Relaxed structures from a DFT study of an ordered monolayer of the thiol C2H6S (R-SH → RS* + ½ H2, R = ethyl) on bare W(110)

They can include metastable forms, forms that only their symmetry keeps from distorting, and reference structures, such as a clean host or a free molecule. Many lattices were held, and may come from another functional. Learned potentials proposed many of the starting structures, and made any amorphous part.

A slab (2 C, 5 H, 1 S and 12 W atoms), relaxed in rev-vdW-DF2 with the first 6 atoms held:
20
Lattice="0.9126 5.1624 0 -3.6504 2.5812 0 0 0 30" pbc="T T F"
W -1.825 1.291 1
W -2.738 3.872 1
W 0 3.872 1
W 0 0 3.235
W -0.913 2.581 3.235
W -1.825 5.162 3.235
W -1.822 1.303 5.477
W -2.738 3.873 5.491
W -0.01 3.865 5.475
W -0.93 2.592 7.713
W -1.83 5.187 7.676
W 0.89 5.157 7.679
S -2.396 3.635 9.48
H -1.387 1.109 10.858
C -1.841 3.198 11.237
H -0.79 3.524 11.288
H -2.161 6.579 11.311
C -2.032 1.72 11.511
H -2.453 3.836 11.896
H -1.798 1.492 12.565

A slab (2 C, 5 H, 1 S and 12 W atoms), relaxed in rev-vdW-DF2 with the first 6 atoms held:
20
Lattice="0.9126 5.1624 0 -3.6504 2.5812 0 0 0 30" pbc="T T F"
W -1.825 1.291 1
W -2.738 3.872 1
W 0 3.872 1
W 0 0 3.235
W -0.913 2.581 3.235
W -1.825 5.162 3.235
W -1.816 1.295 5.474
W -2.736 3.87 5.491
W 0.001 3.862 5.478
W -0.9 2.566 7.689
W -1.807 5.164 7.684
W -2.736 7.723 7.681
S -3.106 4.147 9.503
H -1.297 6.635 10.723
H -0.391 3.229 10.992
C -0.196 2.156 11.148
C -1.439 1.365 11.504
H -0.296 5.454 11.606
H -3.036 4.615 11.885
H -1.856 1.718 12.464

A slab (2 C, 5 H, 1 S and 12 W atoms), relaxed in rev-vdW-DF2 with the first 6 atoms held:
20
Lattice="0.9126 5.1624 0 -3.6504 2.5812 0 0 0 30" pbc="T T F"
W -1.825 1.291 1
W -2.738 3.872 1
W 0 3.872 1
W 0 0 3.235
W -0.913 2.581 3.235
W -1.825 5.162 3.235
W -1.817 1.292 5.478
W -2.736 3.87 5.492
W 0 3.863 5.477
W -0.899 2.57 7.681
W -1.805 5.166 7.689
W -2.732 7.727 7.688
S -3.134 4.144 9.506
H -1.117 2.84 10.821
H -0.78 5.511 10.951
C -0.388 2.064 11.1
C -1.032 0.828 11.694
H 0.39 2.505 11.741
H 0.642 5.254 11.998
H -0.721 6.252 12.582

A slab (4 C, 10 H, 2 S and 28 W atoms), relaxed in rev-vdW-DF2 with the first 14 atoms held:
44
Lattice="-9.1259 2.5812 0 -0.9126 -5.1624 0 0 0 30" pbc="T T F"
W -2.738 -3.872 1
W -9.126 -1.291 1
W -6.388 -1.291 1
W -3.65 -1.291 1
W -0.913 -1.291 1
W -7.301 1.291 1
W -4.563 1.291 1
W -7.301 -2.581 3.235
W -4.563 -2.581 3.235
W -1.825 -2.581 3.235
W -8.213 0 3.235
W -5.476 0 3.235
W -2.738 0 3.235
W 0 0 3.235
W -2.729 -3.873 5.483
W -9.126 -1.283 5.49
W -6.389 -1.29 5.5
W -3.649 -1.295 5.495
W -0.915 -1.305 5.479
W -7.288 1.305 5.474
W -4.559 1.277 5.477
W -7.268 -2.623 7.655
W -4.549 -2.597 7.696
W -1.817 -2.584 7.696
W -8.178 0.015 7.713
W -5.505 0.007 7.697
W -2.72 0.001 7.697
W -9.127 2.557 7.677
S -9.505 -1.042 9.464
S -4.096 -0.979 9.498
H -5.397 1.489 10.778
H -1.325 -1.103 10.852
C -0.878 -3.191 11.227
H -5.772 -0.939 11.235
C -4.749 -0.53 11.215
H -4.603 -3.799 11.25
H -1.929 -3.513 11.302
H -8.759 1.166 11.296
C -0.675 -1.714 11.499
C -4.7 0.965 11.451
H -9.38 -1.253 11.867
H -4.113 -1.094 11.916
H -4.966 1.197 12.497
H -0.905 -1.487 12.554

A slab (4 C, 10 H, 2 S and 28 W atoms), relaxed in rev-vdW-DF2 with the first 14 atoms held:
44
Lattice="4.563 10.3248 0 -3.6504 2.5812 0 0 0 30" pbc="T T F"
W -1.825 1.291 1
W -2.738 3.872 1
W 0 3.872 1
W -0.913 6.453 1
W 1.825 6.453 1
W 0.913 9.034 1
W 3.65 9.034 1
W 0 0 3.235
W -0.913 2.581 3.235
W -1.825 5.162 3.235
W 0.913 5.162 3.235
W 0 7.744 3.235
W 2.738 7.744 3.235
W 1.825 10.325 3.235
W 1.813 6.46 5.444
W -2.733 3.881 5.478
W 0.001 3.871 5.492
W -0.91 6.459 5.502
W 0.911 9.029 5.502
W 3.651 9.035 5.492
W 2.729 11.61 5.482
W 0.009 7.735 7.649
W -0.004 0.016 7.686
W -0.931 2.586 7.689
W -1.834 5.173 7.696
W 0.913 5.199 7.704
W 2.697 7.733 7.697
W 1.81 10.326 7.705
S 0.433 3.583 9.498
S 0.385 11.327 9.49
H -2.226 3.597 10.829
H 1.257 8.713 10.799
C 1.113 3.132 11.205
H -1.47 5.98 11.155
C 0.948 10.823 11.224
H -0.399 9.122 11.303
H 2.018 11.082 11.262
H -0.2 1.418 11.427
C -2.781 4.251 11.522
C 0.666 9.354 11.474
H 0.6 3.811 11.905
H 0.39 11.485 11.906
H 0.914 9.091 12.518
H -2.463 4.026 12.555

A slab (4 C, 10 H, 2 S and 28 W atoms), relaxed in rev-vdW-DF2 with the first 14 atoms held:
44
Lattice="-9.1259 2.5812 0 -0.9126 -5.1624 0 0 0 30" pbc="T T F"
W -2.738 -3.872 1
W -9.126 -1.291 1
W -6.388 -1.291 1
W -3.65 -1.291 1
W -0.913 -1.291 1
W -7.301 1.291 1
W -4.563 1.291 1
W -7.301 -2.581 3.235
W -4.563 -2.581 3.235
W -1.825 -2.581 3.235
W -8.213 0 3.235
W -5.476 0 3.235
W -2.738 0 3.235
W 0 0 3.235
W -2.74 -3.887 5.482
W -9.115 -1.274 5.466
W -6.381 -1.292 5.496
W -3.658 -1.295 5.503
W -0.915 -1.289 5.489
W -7.295 1.301 5.499
W -4.56 1.289 5.474
W -10.014 -2.561 7.706
W -7.326 -2.612 7.662
W -4.554 -2.605 7.711
W -1.811 -2.592 7.681
W -8.194 -0.034 7.652
W -5.497 -0.018 7.738
W -2.764 0.041 7.672
S -1.375 -0.957 9.449
S -5.074 -1.357 9.782
H -7.314 -2.42 9.998
H -7.663 0.014 10.522
C -6.618 -1.876 10.684
H -3.416 -3.755 10.955
H -1.651 -3.816 11.157
C -7.328 -0.689 11.309
C -1.712 -0.589 11.253
H -6.283 -2.613 11.434
H -2.693 -1.048 11.449
C -2.601 -4.257 11.501
H -0.926 -1.132 11.804
H -8.213 -1.017 11.879
H -6.657 -0.137 11.988
H -2.714 -4.051 12.579

A slab (2 C, 5 H, 1 S and 16 W atoms), relaxed in rev-vdW-DF2 with the first 8 atoms held:
24
Lattice="5.4756 0 0 -1.8252 5.1624 0 0 0 30" pbc="T T F"
W 0.913 1.291 1
W 3.65 1.291 1
W 0 3.872 1
W 2.738 3.872 1
W 0 0 3.235
W 2.738 0 3.235
W -0.913 2.581 3.235
W 1.825 2.581 3.235
W 0.912 1.289 5.503
W 3.652 1.289 5.49
W -0.012 3.88 5.459
W 2.738 3.873 5.503
W 1.79 2.607 7.638
W 2.714 0.004 7.72
W 4.552 2.602 7.712
W -1.78 5.13 7.715
S 4.125 0.963 9.483
H 3.614 3.778 10.858
C 4.64 0.587 11.249
H 1.883 3.79 11.279
H 0.148 1.071 11.352
C 2.858 4.256 11.501
H 3.904 1.11 11.881
H 3.108 4.057 12.557

A slab (2 C, 5 H, 1 S and 16 W atoms), relaxed in rev-vdW-DF2 with the first 8 atoms held:
24
Lattice="-5.4756 0 0 -0.9126 -5.1624 0 0 0 30" pbc="T T F"
W -5.476 -3.872 1
W -2.738 -3.872 1
W -3.65 -1.291 1
W -0.913 -1.291 1
W -4.563 -2.581 3.235
W -1.825 -2.581 3.235
W -2.738 0 3.235
W 0 0 3.235
W -5.476 -3.873 5.5
W -2.737 -3.874 5.489
W -3.663 -1.302 5.476
W -0.914 -1.273 5.479
W -1.825 -2.567 7.686
W -4.597 -2.542 7.668
W -5.437 -0.015 7.703
W -2.782 -0.016 7.714
S -2.322 -4.167 9.45
H -0.383 -1.428 10.949
C -1.932 -4.542 11.246
H -2.13 -1.24 11.226
H -0.915 -4.149 11.395
C -1.137 -0.864 11.522
H -2.649 -3.939 11.827
H -0.994 -1.061 12.598

A slab (2 C, 5 H, 1 S and 16 W atoms), relaxed in rev-vdW-DF2 with the first 8 atoms held:
24
Lattice="3.6504 5.1624 0 -3.6504 2.5812 0 0 0 30" pbc="T T F"
W -1.825 1.291 1
W 0.913 1.291 1
W 0 3.872 1
W 2.738 3.872 1
W 0 0 3.235
W -0.913 2.581 3.235
W 1.825 2.581 3.235
W 0.913 5.162 3.235
W -1.835 1.297 5.455
W -2.739 3.866 5.498
W 0.005 3.868 5.498
W -0.908 6.457 5.498
W -3.634 2.571 7.645
W -0.939 2.582 7.703
W 1.822 2.581 7.694
W 0.9 5.188 7.705
S 0.456 3.545 9.507
H -2.384 3.459 10.745
H 2.216 3.19 11.137
C 1.132 3 11.188
H -0.311 1.39 11.395
C 0.778 1.552 11.467
H 0.673 3.697 11.908
H -2.549 3.851 12.485
